Relaxed structures: I4/mcm Ta2B(101) on I41md NbAs(103)

5 cells of Ta2B(101) on 4 of NbAs(103), with [1-3-1] along [33-1]; the film is strained by +0.2% and −0.9% in the plane and +0.3% along its normal. The learned potential PET-MAD placed the film on the substrate, for up to three pairs of terminations. DFT then relaxed up to 6 Å on each side of the interface, with the rest of the substrate held and the rest of the film rigid, and the same atoms of each slab alone.

The interface (40 As, 35 B, 40 Nb and 70 Ta atoms), relaxed in r2SCAN+rVV10:
185
Lattice="-5.1803 7.8209 0 -8.6339 -7.8209 0 0 0 38.4" pbc="T T F"
As -8.634 -5.159 6.926
As -10.361 2.662 6.926
As -6.908 2.662 6.926
As -3.454 2.662 6.926
Nb -10.361 -3.259 7.234
Nb -6.907 -3.259 7.234
Nb -8.634 4.562 7.234
Nb -5.18 4.562 7.234
Nb -8.635 -7.576 7.521
Nb -10.362 0.245 7.521
Nb -6.908 0.245 7.521
Nb -3.454 0.245 7.521
As -12.087 -1.54 7.953
As -8.633 -1.54 7.953
As -5.18 -1.54 7.953
As -1.726 -1.54 7.953
Nb -6.907 -5.385 9.1
Nb -8.634 2.436 9.1
Nb -5.18 2.436 9.1
Nb -1.727 2.436 9.1
Nb -10.361 -2.115 9.9
Nb -6.908 -2.115 9.9
Nb -3.454 -2.115 9.9
Nb -5.181 5.706 9.9
As -8.636 -7.263 9.976
As -10.363 0.558 9.976
As -6.909 0.558 9.976
As -3.456 0.558 9.976
As -8.634 -4.004 10.563
As -5.181 -4.004 10.563
As -6.908 3.817 10.563
As -3.454 3.817 10.563
Nb -12.087 0.084 11.861
Nb -8.634 0.084 11.861
Nb -5.18 0.084 11.861
Nb -1.727 0.084 11.861
Nb -10.361 -4.398 12.508
Nb -6.907 -4.398 12.508
As -10.361 -1.78 12.518
As -6.907 -1.78 12.518
As -3.454 -1.78 12.518
Nb -8.634 3.423 12.508
Nb -5.18 3.423 12.508
As -5.18 6.041 12.518
As -8.634 -6.262 13.165
As -10.361 1.559 13.165
As -6.907 1.558 13.165
As -3.454 1.558 13.165
Nb -12.097 -2.219 14.444
Nb -5.187 -2.21 14.437
Nb -6.894 5.615 14.434
Nb -8.627 -2.191 14.451
As -10.316 -4.059 15.126
As -6.928 -4.076 15.094
Nb -12.081 1.14 15.097
Nb -8.658 1.122 15.099
Nb -5.171 1.152 15.145
As -8.611 3.749 15.072
As -5.179 3.741 15.111
Nb -1.718 1.166 15.15
As -10.411 -0.775 15.744
As -6.897 -0.691 15.743
As -3.456 -0.712 15.687
As -5.167 7.132 15.734
Nb -5.128 -4.496 16.96
Nb -6.986 3.191 16.999
Nb -3.361 3.358 17.042
Nb -8.648 -4.497 17.095
Nb -8.681 -1.183 17.602
Nb -5.134 -1.153 17.618
Nb -1.754 -1.09 17.57
As -8.839 1.345 17.664
As -11.988 1.465 17.665
Nb -12.159 -1.181 17.769
As -5.052 1.5 17.811
As -1.67 1.453 17.923
As -5.342 4.873 18.038
As -6.775 -2.991 18.09
As -3.407 -3.01 18.351
As -10.417 -2.954 18.561
Ta -8.118 -7.025 19.74
Ta -3.548 -0.646 19.845
Ta -8.537 2.514 19.845
Ta -4.072 3.809 19.916
Ta -8.259 -2.407 19.983
Ta -10.2 -0.153 20.211
Ta -9.936 -4.909 20.313
Ta -5.343 -3.277 20.296
Ta -6.014 6.075 20.35
B -12.306 -1.484 20.353
B -7.87 -0.074 20.395
Ta -5.701 1.391 20.364
B -7.583 -4.776 20.468
B -8.136 4.727 20.537
B -3.387 1.571 20.574
Ta -10.618 -2.546 21.698
Ta -6.133 -0.995 21.676
Ta -10.988 2.126 21.652
Ta -6.461 3.69 21.735
Ta -1.66 0.557 21.765
B -4.377 5.202 21.83
B -8.245 -5.8 21.874
B -8.589 -1.046 21.87
B -4.09 0.514 21.936
B -8.917 3.634 21.9
Ta -12.698 -0.289 22.321
Ta -8.232 1.255 22.291
Ta -7.885 -3.463 22.355
Ta -3.394 -1.858 22.369
Ta -3.737 2.824 22.428
Ta -5.424 -3.348 23.539
Ta -10.259 -0.205 23.523
Ta -5.786 1.342 23.542
Ta -6.095 6.037 23.533
Ta -9.913 -4.904 23.56
B -9.541 -2.528 23.919
B -5.054 -0.974 23.935
B -0.551 0.581 23.943
B -9.875 2.163 23.902
B -5.407 3.708 23.963
Ta -7.118 -5.843 24.158
Ta -11.958 -2.701 24.157
Ta -7.47 -1.146 24.154
Ta -2.983 0.41 24.186
Ta -7.821 3.539 24.166
Ta -7.902 -3.571 25.417
Ta -3.412 -2.007 25.417
Ta -12.737 -0.443 25.417
Ta -8.247 1.121 25.417
Ta -3.757 2.685 25.417
B -10.347 -3.787 25.723
B -5.857 -2.223 25.723
B -1.368 -0.659 25.723
B -10.692 0.905 25.723
B -6.203 2.47 25.723
Ta -9.568 -6.089 26.035
Ta -5.079 -4.524 26.035
Ta -9.914 -1.396 26.035
Ta -5.424 0.168 26.035
Ta -5.769 4.861 26.035
Ta -7.153 -5.875 27.29
Ta -11.988 -2.746 27.29
Ta -7.498 -1.182 27.29
Ta -3.008 0.382 27.29
Ta -7.843 3.51 27.29
B -6.667 -3.428 27.474
B -2.177 -1.864 27.474
B -11.502 -0.3 27.474
B -7.013 1.265 27.474
B -2.523 2.829 27.474
Ta -9.119 -3.731 27.909
Ta -4.629 -2.166 27.909
Ta -9.464 0.962 27.909
Ta -4.975 2.526 27.909
Ta -5.32 7.219 27.909
Ta -9.71 -6.169 29.108
Ta -5.221 -4.605 29.108
Ta -10.055 -1.477 29.108
Ta -5.566 0.087 29.108
Ta -5.911 4.78 29.108
B -7.686 -4.94 29.568
B -12.521 -1.812 29.568
B -8.031 -0.248 29.568
B -3.542 1.316 29.568
B -8.377 4.445 29.568
Ta -7.11 -2.478 29.766
Ta -2.62 -0.914 29.766
Ta -11.945 0.651 29.766
Ta -7.455 2.215 29.766
Ta -2.966 3.779 29.766
Ta -9.143 -3.795 31.028
Ta -4.654 -2.231 31.028
Ta -9.489 0.897 31.028
Ta -4.999 2.461 31.028
Ta -5.345 7.154 31.028
B -8.402 -5.988 31.073
B -8.747 -1.296 31.073
B -4.258 0.268 31.073
B -9.093 3.397 31.073
B -4.603 4.961 31.073
Ta -6.345 -4.77 31.523
Ta -11.18 -1.641 31.523
Ta -6.69 -0.077 31.523
Ta -2.201 1.487 31.523
Ta -7.036 4.615 31.523

The strained slab of I4/mcm Ta2B(101) alone (35 B and 70 Ta atoms), relaxed in r2SCAN+rVV10:
105
Lattice="-5.1803 7.8209 0 -8.6339 -7.8209 0 0 0 25.6" pbc="T T F"
Ta -7.781 -6.817 6.997
Ta -8.127 -2.125 6.997
Ta -3.637 -0.561 6.997
Ta -8.472 2.567 6.997
Ta -3.982 4.131 6.997
Ta -9.753 -4.645 7.514
B -7.441 -4.494 7.472
Ta -5.263 -3.081 7.514
B -12.277 -1.366 7.472
Ta -10.098 0.047 7.514
B -7.787 0.199 7.472
Ta -5.609 1.611 7.514
B -3.297 1.762 7.472
B -8.132 4.891 7.472
Ta -5.954 6.304 7.514
Ta -10.53 -2.34 8.749
Ta -6.041 -0.776 8.749
Ta -1.551 0.788 8.749
Ta -10.876 2.352 8.749
Ta -6.386 3.916 8.749
B -8.115 -5.539 8.964
B -8.461 -0.846 8.964
B -3.971 0.718 8.964
B -8.806 3.846 8.963
B -4.316 5.411 8.963
Ta -7.786 -3.215 9.419
Ta -3.296 -1.651 9.419
Ta -12.621 -0.087 9.419
Ta -8.131 1.477 9.419
Ta -3.642 3.042 9.419
Ta -9.816 -4.693 10.606
Ta -5.326 -3.129 10.606
Ta -10.161 -0.001 10.606
Ta -5.672 1.563 10.606
Ta -6.017 6.256 10.606
B -9.095 -7.011 11.005
B -9.44 -2.318 11.005
B -4.95 -0.754 11.005
B -9.785 2.374 11.005
B -5.296 3.938 11.006
Ta -7.029 -5.627 11.236
Ta -11.864 -2.498 11.236
Ta -7.374 -0.934 11.236
Ta -2.884 0.63 11.236
Ta -7.72 3.758 11.236
Ta -7.807 -3.359 12.493
Ta -3.318 -1.795 12.493
Ta -12.642 -0.231 12.493
Ta -8.153 1.334 12.493
Ta -3.663 2.898 12.493
B -10.253 -3.575 12.8
B -5.763 -2.01 12.8
B -1.274 -0.446 12.8
B -10.598 1.118 12.8
B -6.109 2.682 12.8
Ta -9.474 -5.876 13.112
Ta -4.985 -4.312 13.112
Ta -9.82 -1.184 13.112
Ta -5.33 0.38 13.112
Ta -5.675 5.073 13.112
Ta -7.059 -5.662 14.367
Ta -11.893 -2.534 14.367
Ta -7.404 -0.97 14.367
Ta -2.914 0.594 14.367
Ta -7.749 3.723 14.367
B -6.573 -3.216 14.551
B -2.083 -1.651 14.551
B -11.408 -0.087 14.551
B -6.918 1.477 14.551
B -2.429 3.041 14.551
Ta -9.025 -3.518 14.986
Ta -4.535 -1.954 14.986
Ta -9.37 1.174 14.986
Ta -4.88 2.739 14.986
Ta -5.226 7.431 14.986
Ta -9.616 -5.957 16.184
Ta -5.126 -4.393 16.184
Ta -9.961 -1.264 16.184
Ta -5.472 0.3 16.184
Ta -5.817 4.992 16.184
B -7.592 -4.728 16.645
B -12.427 -1.599 16.645
B -7.937 -0.035 16.645
B -3.447 1.529 16.645
B -8.282 4.657 16.645
Ta -7.016 -2.265 16.843
Ta -2.526 -0.701 16.843
Ta -11.851 0.863 16.843
Ta -7.361 2.427 16.843
Ta -2.872 3.991 16.843
B -8.308 -5.776 18.15
Ta -9.049 -3.583 18.105
Ta -4.56 -2.019 18.105
B -8.653 -1.083 18.15
B -4.163 0.481 18.15
Ta -9.394 1.11 18.105
Ta -4.905 2.674 18.105
B -8.998 3.609 18.15
B -4.509 5.173 18.15
Ta -5.25 7.366 18.105
Ta -6.251 -4.557 18.6
Ta -11.086 -1.429 18.6
Ta -6.596 0.135 18.6
Ta -2.107 1.7 18.6
Ta -6.942 4.828 18.6
